Relaxed structures from a DFT study of interstitial H in a stack of monoclinic HfO2(001) between TiN(111) electrodes

They can include metastable forms and reference structures, such as a clean host or a free molecule. Learned potentials proposed many of the starting structures, and made any amorphous part.

A periodic cell (HHf72N60O144Ti80, net moment 0.4 μB), relaxed in r2SCAN:
357
Lattice="15.3412 0 0 0 10.3626 0 -0.6477 1.15 25.4566" pbc="T T T"
Ti 4.854 7.966 0.014
Ti 9.408 0.088 0.135
Ti 0.284 0.22 0.078
Ti 6.443 0.173 0.077
Ti 1.741 2.722 0.109
Ti 4.877 2.704 0.06
Ti 7.953 2.782 0.09
Ti 9.413 5.335 0.11
Ti 0.242 5.406 0.097
Ti 1.74 7.939 0.115
Ti 7.899 7.951 0.068
N 1.852 1.001 1.138
N 11.031 1.019 1.128
N 14.075 1.052 1.131
N 3.34 3.599 1.132
N 6.397 3.632 1.136
N 12.549 3.65 1.119
N 1.832 6.184 1.113
N 4.851 6.195 1.124
N 11.023 6.201 1.102
N 14.037 6.24 1.133
N 0.231 8.809 1.144
N 12.529 8.827 1.103
N 4.853 1.008 1.152
N 7.933 1.034 1.223
N 0.259 3.621 1.154
N 9.491 3.598 1.167
N 7.926 6.209 1.174
N 9.473 8.747 1.18
N 3.326 8.776 1.158
N 6.405 8.775 1.171
Ti 3.333 1.846 2.33
Ti 12.557 1.88 2.285
Ti 1.825 4.488 2.334
Ti 4.862 4.464 2.3
Ti 11.032 4.482 2.307
Ti 14.053 4.482 2.306
Ti 3.328 7.031 2.307
Ti 9.469 7.083 2.347
Ti 12.538 7.053 2.269
Ti 1.817 9.659 2.338
Ti 4.87 9.651 2.338
Ti 11.018 9.662 2.337
Ti 14.052 9.661 2.3
Ti 0.272 1.882 2.38
Ti 6.421 1.897 2.381
Ti 9.454 1.909 2.37
Ti 7.916 4.482 2.364
Ti 6.41 7.042 2.361
Ti 0.251 7.079 2.363
Ti 7.938 9.642 2.387
N 12.534 0.173 3.559
N 1.799 2.731 3.594
N 4.861 2.741 3.582
N 7.943 2.759 3.614
N 11.018 2.762 3.576
N 14.062 2.757 3.562
N 0.261 5.332 3.577
N 3.328 5.33 3.575
N 6.393 5.332 3.585
N 9.48 5.338 3.596
N 12.535 5.358 3.555
N 1.796 7.911 3.591
N 4.863 7.915 3.578
N 7.939 7.921 3.608
N 11.011 7.935 3.581
N 14.053 7.941 3.558
N 0.258 10.509 3.582
N 3.325 10.505 3.583
N 6.399 10.518 3.597
N 9.485 10.52 3.604
Ti 1.788 0.998 4.848
Ti 4.842 0.99 4.815
Ti 7.933 1.03 4.828
Ti 11.014 1.046 4.841
Ti 14.07 1.032 4.806
Ti 0.266 3.625 4.803
Ti 3.322 3.586 4.807
Ti 6.411 3.606 4.829
Ti 12.536 3.612 4.814
Ti 1.779 6.179 4.838
Ti 4.843 6.17 4.803
Ti 7.937 6.217 4.831
Ti 11.004 6.226 4.843
Ti 14.078 6.217 4.8
Ti 0.265 8.804 4.8
Ti 3.32 8.765 4.82
Ti 6.407 8.793 4.834
Ti 12.536 8.789 4.819
Ti 9.466 3.618 4.851
Ti 9.462 8.796 4.867
N 0.261 1.846 6.02
N 3.33 1.85 6.022
N 6.406 1.862 6.023
N 9.492 1.886 5.999
N 12.504 1.93 6.033
N 1.804 4.432 6.024
N 4.847 4.49 5.992
N 7.917 4.476 6.04
N 11.011 4.489 6.029
N 14.08 4.471 5.995
N 0.26 7.029 6.018
N 3.33 7.031 6.021
N 6.391 7.041 6.011
N 9.491 7.073 6.019
N 12.502 7.112 6.036
N 1.804 9.613 6.028
N 4.841 9.67 5.995
N 11.01 9.671 6.03
N 14.077 9.651 5.998
N 7.921 9.649 6.057
Ti 1.787 2.704 7.138
Ti 14.085 2.711 7.091
Ti 4.88 2.773 7.06
Ti 6.395 5.296 7.125
Ti 9.448 5.382 7.118
Ti 12.613 5.364 7.066
Ti 1.781 7.881 7.138
Ti 14.084 7.893 7.092
Ti 4.897 7.952 7.064
Ti 6.389 10.473 7.117
Ti 12.611 10.544 7.075
Ti 9.458 10.563 7.124
Ti 7.953 2.727 7.208
Ti 11.016 2.815 7.233
Ti 0.253 5.248 7.151
Ti 3.343 5.297 7.174
Ti 7.928 7.877 7.193
Ti 0.25 10.427 7.154
Ti 3.344 10.477 7.179
Ti 11.004 8.017 7.268
O 13.955 1.062 8.433
O 3.353 3.432 8.389
O 13.956 6.241 8.43
O 3.352 8.608 8.385
O 0.429 3.528 8.549
O 6.258 3.536 8.458
H 8.871 3.669 8.527
O 7.904 6.075 8.547
O 0.427 8.712 8.549
O 6.273 8.721 8.451
O 7.932 0.88 8.56
O 11.175 2.897 9.263
O 11.199 8.052 9.296
Hf 4.233 1.767 9.638
Hf 4.228 6.947 9.637
Hf 9.531 1.842 9.685
Hf 9.514 7.051 9.683
Hf 2.161 4.517 9.803
Hf 2.163 9.698 9.804
Hf 15.01 2.066 9.865
Hf 7.273 4.513 9.946
Hf 12.238 4.474 9.868
Hf 15.011 7.247 9.861
Hf 12.243 9.645 9.879
Hf 7.285 9.689 9.944
O 5.598 0.487 10.316
O 5.598 5.668 10.321
O 10.626 5.535 10.404
O 10.665 10.753 10.437
O 0.564 5.574 10.457
O 0.567 10.755 10.457
O 13.771 3.399 10.824
O 13.778 8.579 10.832
O 8.741 8.511 10.949
O 3.536 3.311 10.972
O 8.724 3.315 10.96
O 3.538 8.491 10.971
O 3.159 0.71 11.182
O 8.294 0.753 11.24
O 13.498 0.827 11.201
O 3.158 5.891 11.184
O 8.28 5.94 11.24
O 13.489 6.007 11.198
O 0.984 3.198 11.391
O 0.987 8.38 11.394
O 6.3 3.542 11.594
O 6.306 8.72 11.596
O 11.472 3.638 11.847
O 11.478 8.827 11.856
Hf 4.721 4.773 12.136
Hf 14.912 4.771 12.13
Hf 4.723 9.954 12.131
Hf 14.917 9.952 12.133
Hf 9.837 4.796 12.219
Hf 9.839 9.982 12.231
Hf 2.428 2.202 12.543
Hf 2.426 7.383 12.546
Hf 7.567 2.224 12.572
Hf 12.676 2.214 12.563
Hf 7.563 7.405 12.577
Hf 12.676 7.395 12.565
O 5.954 0.997 12.943
O 5.953 6.178 12.948
O 0.881 0.89 12.996
O 11.039 1.067 12.969
O 0.877 6.071 12.998
O 11.035 6.248 12.957
O 4.02 3.311 13.521
O 14.262 3.27 13.491
O 4.02 8.493 13.522
O 14.263 8.451 13.498
O 9.138 3.301 13.576
O 9.138 8.483 13.579
O 3.578 0.673 13.779
O 8.682 0.666 13.826
O 8.684 5.848 13.828
O 13.813 5.802 13.812
O 3.578 5.855 13.786
O 13.816 10.982 13.813
O 1.607 3.027 14.275
O 6.745 3 14.346
O 1.607 8.206 14.279
O 6.746 8.178 14.354
O 11.958 2.875 14.493
O 11.958 8.052 14.494
Hf 0.006 1.744 14.762
Hf 5.125 1.769 14.762
Hf 10.25 1.765 14.809
Hf 0.004 6.928 14.765
Hf 10.25 6.944 14.81
Hf 5.124 6.951 14.769
Hf 2.89 4.371 15.175
Hf 8.014 4.367 15.209
Hf 13.136 4.351 15.217
Hf 8.015 9.548 15.214
Hf 13.137 9.531 15.219
Hf 2.892 9.553 15.176
O 11.436 5.457 15.531
O 11.437 10.634 15.526
O 1.272 5.58 15.582
O 6.369 5.561 15.572
O 6.369 10.737 15.567
O 1.268 10.75 15.578
O 14.706 3.246 16.144
O 4.453 3.256 16.135
O 4.453 8.436 16.139
O 9.583 3.258 16.182
O 9.588 8.434 16.192
O 14.709 8.427 16.158
O 4.005 5.899 16.422
O 9.112 5.907 16.435
O 14.236 5.911 16.434
O 4.003 11.081 16.405
O 9.113 11.086 16.418
O 14.24 11.087 16.429
O 2.101 3.618 16.987
O 7.199 3.596 16.998
O 2.106 8.797 17
O 7.212 8.781 17.018
O 12.408 3.71 17.13
O 12.407 8.889 17.13
Hf 0.463 4.813 17.406
Hf 5.565 4.794 17.399
Hf 10.686 4.8 17.415
Hf 0.459 9.985 17.411
Hf 5.559 9.97 17.393
Hf 10.679 9.969 17.405
Hf 3.327 2.207 17.805
Hf 8.452 2.206 17.819
Hf 13.594 2.207 17.835
Hf 3.327 7.383 17.822
Hf 8.461 7.387 17.843
Hf 13.586 7.392 17.854
O 11.863 1.119 18.101
O 11.857 6.32 18.115
O 1.676 1.045 18.17
O 6.821 0.982 18.218
O 1.685 6.214 18.196
O 6.822 6.172 18.227
O -0.193 3.332 18.773
O 4.891 3.316 18.761
O 10.011 3.306 18.78
O -0.193 8.512 18.806
O 4.892 8.495 18.767
O 10.015 8.5 18.809
O 9.551 5.84 19.039
O 4.444 11.038 19.024
O 9.531 11.009 19.006
O 4.45 5.859 19.062
O 14.679 5.856 19.057
O 14.675 11.024 19.058
O 2.542 2.946 19.635
O 7.627 2.974 19.605
O 2.54 8.116 19.658
O 7.643 8.142 19.654
O 12.877 2.815 19.758
O 12.858 8.021 19.784
Hf 11.149 1.72 19.991
Hf 6.014 1.757 20.017
Hf 6.031 6.928 20.042
Hf 11.136 6.925 20.03
Hf 0.886 1.78 20.053
Hf 0.877 6.964 20.074
Hf 8.905 4.35 20.438
Hf 3.727 4.379 20.428
Hf 14.022 4.372 20.444
Hf 3.733 9.565 20.412
Hf 8.879 9.582 20.447
Hf 14.027 9.557 20.482
O 12.313 5.452 20.67
O 12.316 10.607 20.705
O 2.105 5.559 20.816
O 2.11 10.731 20.78
O 7.289 5.582 20.949
O 7.248 10.761 20.962
O 10.551 3.29 21.321
O 0.21 3.228 21.416
O 5.296 3.227 21.371
O 5.318 8.419 21.371
O 10.458 8.457 21.407
O 0.196 8.398 21.483
O 4.873 11.056 21.635
O 9.948 11.065 21.55
O 4.915 5.835 21.712
O -0.268 5.859 21.709
O 9.951 5.877 21.655
O -0.264 11.045 21.691
O 8.1 3.463 22.165
O 2.934 3.661 22.235
O 8 8.708 22.292
O 2.992 8.877 22.266
O 13.271 3.84 22.371
O 13.279 9.067 22.503
Hf 6.436 4.593 22.617
Hf 1.273 4.753 22.718
Hf 11.529 4.776 22.679
Hf 1.319 9.948 22.74
Hf 6.322 9.857 22.654
Hf 11.454 9.93 22.698
Hf 14.048 2.041 22.859
Hf 4.034 2.145 22.942
Hf 9.678 2.299 22.942
Hf 4.105 7.323 22.928
Hf 14.08 7.259 22.914
Hf 9.402 7.451 22.939
O 12.114 1.474 23.101
O 12.169 6.621 23.165
O 2.263 1.259 23.327
O 2.477 6.276 23.32
O 5.668 3.123 24.068
O 5.719 8.309 24.087
O -0.118 3.072 24.189
O 7.353 5.631 24.151
O 4.524 10.803 24.238
O 7.252 10.788 24.233
O 10.122 10.935 24.234
O 8.719 2.964 24.541
Ti 11.932 1.307 25.248
Ti 2.654 6.42 25.334
Ti 11.923 6.502 25.268
Ti 2.679 1.199 25.353
Ti 10.385 3.9 25.418
Ti 10.342 9.109 25.409
Ti 13.433 9.134 25.404
Ti 13.459 3.927 25.451
Ti 5.777 6.524 25.453

A periodic cell (HHf72N60O144Ti80, net moment 0.4 μB), relaxed in r2SCAN:
357
Lattice="15.3412 0 0 0 10.3626 0 -0.6477 1.15 25.4566" pbc="T T T"
Ti 14.107 2.769 0
Ti 6.431 5.368 -0.001
Ti 4.861 7.957 0.018
Ti 9.412 0.081 0.139
Ti 0.285 0.214 0.08
Ti 6.449 0.165 0.078
Ti 1.744 2.716 0.109
Ti 4.882 2.697 0.06
Ti 7.96 2.779 0.094
Ti 9.417 5.328 0.115
Ti 0.245 5.4 0.1
Ti 1.743 7.934 0.116
Ti 7.904 7.944 0.068
N 1.855 0.994 1.138
N 11.034 1.013 1.136
N 14.077 1.046 1.136
N 3.344 3.592 1.132
N 6.402 3.627 1.138
N 12.552 3.643 1.124
N 1.836 6.178 1.113
N 4.854 6.187 1.123
N 11.026 6.195 1.106
N 14.039 6.234 1.135
N 0.233 8.803 1.145
N 12.532 8.821 1.107
N 4.856 1.001 1.151
N 7.937 1.028 1.225
N 0.261 3.615 1.156
N 9.496 3.591 1.173
N 7.931 6.202 1.178
N 9.477 8.742 1.185
N 3.328 8.769 1.156
N 6.411 8.769 1.172
Ti 3.337 1.838 2.331
Ti 12.56 1.874 2.295
Ti 1.827 4.48 2.334
Ti 4.864 4.458 2.299
Ti 11.034 4.475 2.314
Ti 14.055 4.475 2.309
Ti 3.333 7.024 2.307
Ti 12.541 7.047 2.273
Ti 4.872 9.643 2.333
Ti 1.818 9.652 2.337
Ti 11.023 9.656 2.341
Ti 14.056 9.656 2.303
Ti 0.277 1.877 2.382
Ti 6.423 1.889 2.376
Ti 9.459 1.903 2.379
Ti 7.922 4.475 2.369
Ti 6.413 7.035 2.361
Ti 0.254 7.072 2.363
Ti 9.473 7.077 2.351
Ti 7.941 9.636 2.393
N 12.536 0.166 3.568
N 1.804 2.726 3.593
N 4.864 2.734 3.58
N 7.946 2.75 3.616
N 11.02 2.752 3.587
N 14.066 2.751 3.566
N 0.264 5.327 3.579
N 3.333 5.322 3.574
N 6.399 5.327 3.587
N 9.483 5.329 3.602
N 12.538 5.351 3.559
N 1.802 7.904 3.588
N 4.869 7.908 3.578
N 7.944 7.913 3.612
N 11.014 7.929 3.584
N 14.056 7.936 3.561
N 0.262 10.503 3.581
N 3.331 10.5 3.584
N 6.401 10.509 3.596
N 9.49 10.514 3.609
Ti 1.788 0.991 4.844
Ti 4.858 0.989 4.82
Ti 7.934 1.026 4.832
Ti 14.073 1.023 4.813
Ti 0.27 3.617 4.803
Ti 3.324 3.579 4.808
Ti 6.409 3.598 4.822
Ti 12.537 3.607 4.824
Ti 1.789 6.174 4.832
Ti 4.849 6.166 4.807
Ti 7.941 6.214 4.836
Ti 11.007 6.214 4.84
Ti 14.078 6.213 4.808
Ti 0.275 8.794 4.797
Ti 3.322 8.757 4.817
Ti 6.408 8.778 4.83
Ti 12.536 8.782 4.818
Ti 11.015 1.032 4.861
Ti 9.471 3.607 4.865
Ti 9.466 8.794 4.868
N 0.269 1.846 6.016
N 3.336 1.846 6.021
N 6.4 1.853 6.014
N 9.492 1.879 6.024
N 12.51 1.935 6.045
N 1.811 4.428 6.024
N 4.851 4.482 5.992
N 11.014 4.481 6.035
N 14.079 4.47 5.998
N 0.285 7.015 6.014
N 3.337 7.026 6.02
N 6.395 7.031 6.012
N 9.487 7.059 6.021
N 12.504 7.107 6.037
N 1.813 9.605 6.021
N 14.091 9.644 5.994
N 4.847 9.662 5.996
N 11.015 9.656 6.042
N 7.922 4.459 6.05
N 7.922 9.639 6.055
Ti 1.795 2.697 7.14
Ti 14.101 2.719 7.089
Ti 4.9 2.768 7.066
Ti 0.259 5.244 7.147
Ti 6.404 5.285 7.124
Ti 9.459 5.359 7.134
Ti 12.613 5.361 7.073
Ti 1.802 7.881 7.139
Ti 4.904 7.945 7.066
Ti 14.114 7.885 7.073
Ti 0.275 10.437 7.145
Ti 6.403 10.468 7.122
Ti 9.459 10.547 7.135
Ti 12.622 10.546 7.084
Ti 7.929 2.684 7.197
Ti 3.351 5.294 7.175
Ti 7.926 7.862 7.2
Ti 10.966 7.977 7.239
Ti 3.348 10.475 7.177
Ti 11.012 2.826 7.268
H 12.995 9.021 8.178
O 14.001 1.081 8.412
O 3.354 3.427 8.387
O 13.955 6.242 8.436
O 3.356 8.61 8.389
O 6.264 3.534 8.458
O 0.43 8.703 8.548
O 6.269 8.714 8.456
O 7.921 0.879 8.555
O 0.438 3.524 8.551
O 7.916 6.06 8.552
O 11.201 2.867 9.299
O 11.197 8.046 9.287
Hf 4.223 1.765 9.639
Hf 4.22 6.947 9.639
Hf 9.508 1.885 9.688
Hf 9.51 7.054 9.686
Hf 2.161 4.52 9.8
Hf 2.154 9.696 9.803
Hf 15.013 2.076 9.871
Hf 7.275 4.517 9.943
Hf 12.233 4.47 9.876
Hf 15.005 7.242 9.867
Hf 12.196 9.648 9.94
Hf 7.279 9.695 9.944
O 5.586 0.483 10.319
O 5.589 5.673 10.323
O 10.63 5.546 10.411
O 10.611 10.742 10.438
O 0.563 5.575 10.46
O 0.555 10.755 10.457
O 13.77 3.394 10.838
O 13.766 8.568 10.846
O 8.73 3.34 10.948
O 3.533 3.313 10.973
O 3.53 8.493 10.975
O 8.737 8.52 10.952
O 3.149 0.712 11.183
O 8.268 0.771 11.246
O 13.473 0.817 11.197
O 3.15 5.894 11.19
O 8.279 5.951 11.243
O 13.488 6.005 11.204
O 0.982 3.203 11.398
O 0.979 8.384 11.398
O 6.297 3.546 11.597
O 6.302 8.726 11.602
O 11.472 3.655 11.865
O 11.472 8.848 11.867
Hf 4.717 4.777 12.135
Hf 14.911 4.772 12.137
Hf 4.716 9.957 12.132
Hf 14.91 9.952 12.134
Hf 9.832 4.808 12.223
Hf 9.811 9.996 12.239
Hf 2.424 2.205 12.547
Hf 7.551 2.234 12.578
Hf 12.669 2.219 12.568
Hf 2.422 7.387 12.55
Hf 7.556 7.409 12.581
Hf 12.676 7.396 12.572
O 5.943 1.003 12.948
O 0.87 0.896 12.995
O 11.025 1.078 12.965
O 0.871 6.076 13.002
O 5.949 6.18 12.952
O 11.026 6.265 12.959
O 4.015 3.315 13.524
O 14.256 3.276 13.498
O 4.015 8.496 13.525
O 14.259 8.457 13.505
O 9.129 3.308 13.575
O 9.129 8.489 13.585
O 13.807 0.625 13.813
O 3.568 0.676 13.782
O 8.672 0.672 13.832
O 13.805 5.809 13.816
O 3.572 5.859 13.789
O 8.68 5.854 13.834
O 1.602 3.029 14.279
O 1.602 8.209 14.283
O 6.737 3.004 14.355
O 6.739 8.181 14.36
O 11.955 2.874 14.5
O 11.955 8.055 14.499
Hf 0 1.748 14.765
Hf 5.116 1.771 14.768
Hf 10.244 1.77 14.813
Hf -0.001 6.933 14.77
Hf 5.118 6.954 14.773
Hf 10.245 6.95 14.816
Hf 2.885 4.375 15.178
Hf 8.008 4.372 15.213
Hf 13.131 4.355 15.222
Hf 13.132 9.537 15.224
Hf 2.885 9.556 15.18
Hf 8.007 9.55 15.221
O 11.429 5.459 15.532
O 11.429 10.637 15.527
O 1.266 5.582 15.585
O 6.364 5.565 15.577
O 6.362 10.74 15.572
O 1.261 10.752 15.579
O 14.701 3.249 16.149
O 4.447 3.26 16.139
O 4.448 8.44 16.143
O 9.578 3.262 16.184
O 9.582 8.438 16.197
O 14.703 8.43 16.163
O 3.999 5.902 16.426
O 9.107 5.91 16.44
O 14.23 5.915 16.437
O 3.996 11.084 16.407
O 9.107 11.09 16.422
O 14.233 11.091 16.431
O 2.096 3.621 16.99
O 7.195 3.601 17.003
O 2.101 8.8 17.004
O 7.206 8.783 17.024
O 12.402 3.714 17.134
O 12.402 8.893 17.134
Hf 0.457 4.815 17.409
Hf 5.56 4.797 17.403
Hf 10.68 4.804 17.419
Hf 0.454 9.988 17.414
Hf 5.553 9.973 17.397
Hf 10.672 9.972 17.41
Hf 3.322 2.21 17.808
Hf 8.447 2.209 17.824
Hf 13.588 2.21 17.839
Hf 3.322 7.387 17.825
Hf 8.456 7.39 17.849
Hf 13.581 7.396 17.858
O 11.858 1.122 18.103
O 11.851 6.324 18.118
O 1.67 1.049 18.172
O 6.816 0.984 18.222
O 1.68 6.217 18.197
O 6.817 6.174 18.232
O -0.198 3.335 18.777
O 4.887 3.318 18.764
O 10.007 3.308 18.783
O -0.198 8.515 18.809
O 4.888 8.497 18.77
O 10.011 8.503 18.814
O 9.547 5.842 19.044
O 4.438 11.04 19.024
O 9.526 11.011 19.011
O 4.446 5.862 19.065
O 14.674 5.859 19.06
O 14.67 11.027 19.061
O 2.538 2.948 19.638
O 7.623 2.976 19.61
O 2.535 8.118 19.66
O 7.638 8.144 19.66
O 12.873 2.816 19.761
O 12.854 8.023 19.789
Hf 11.146 1.72 19.995
Hf 6.01 1.758 20.02
Hf 6.027 6.93 20.048
Hf 11.131 6.928 20.035
Hf 0.882 1.783 20.056
Hf 0.874 6.965 20.076
Hf 3.725 4.381 20.431
Hf 8.903 4.35 20.443
Hf 14.018 4.374 20.448
Hf 3.73 9.566 20.414
Hf 8.872 9.585 20.455
Hf 14.024 9.559 20.486
O 12.31 5.453 20.673
O 12.311 10.605 20.706
O 2.102 5.561 20.817
O 2.105 10.731 20.781
O 7.288 5.584 20.953
O 7.242 10.765 20.969
O 10.55 3.291 21.322
O 0.206 3.229 21.419
O 5.295 3.23 21.374
O 5.315 8.422 21.375
O 10.452 8.457 21.413
O 0.194 8.399 21.484
O 4.866 11.059 21.632
O 9.945 11.066 21.554
O 4.914 5.837 21.714
O -0.269 5.86 21.71
O 9.949 5.879 21.661
O -0.267 11.046 21.694
O 8.103 3.464 22.171
O 2.932 3.661 22.237
O 7.992 8.712 22.3
O 2.988 8.875 22.266
O 13.268 3.843 22.375
O 13.279 9.069 22.509
Hf 6.436 4.593 22.622
Hf 1.272 4.755 22.721
Hf 11.527 4.779 22.684
Hf 1.318 9.949 22.742
Hf 6.311 9.864 22.664
Hf 11.452 9.928 22.701
Hf 14.041 2.041 22.861
Hf 4.035 2.147 22.943
Hf 9.687 2.299 22.948
Hf 4.104 7.325 22.931
Hf 14.086 7.262 22.917
Hf 9.392 7.452 22.943
O 12.104 1.478 23.099
O 12.18 6.618 23.17
O 2.268 1.256 23.331
O 2.478 6.275 23.322
O 5.671 3.12 24.069
O 5.723 8.301 24.091
O -0.12 3.063 24.194
O 7.358 5.629 24.155
O 4.539 10.792 24.228
O 7.26 10.785 24.239
O 10.125 10.929 24.24
O 8.723 2.958 24.545
Ti 11.931 1.302 25.252
Ti 2.656 6.413 25.335
Ti 11.924 6.497 25.271
Ti 2.684 1.196 25.356
Ti 10.388 3.895 25.425
Ti 10.344 9.103 25.413
Ti 13.434 9.131 25.405
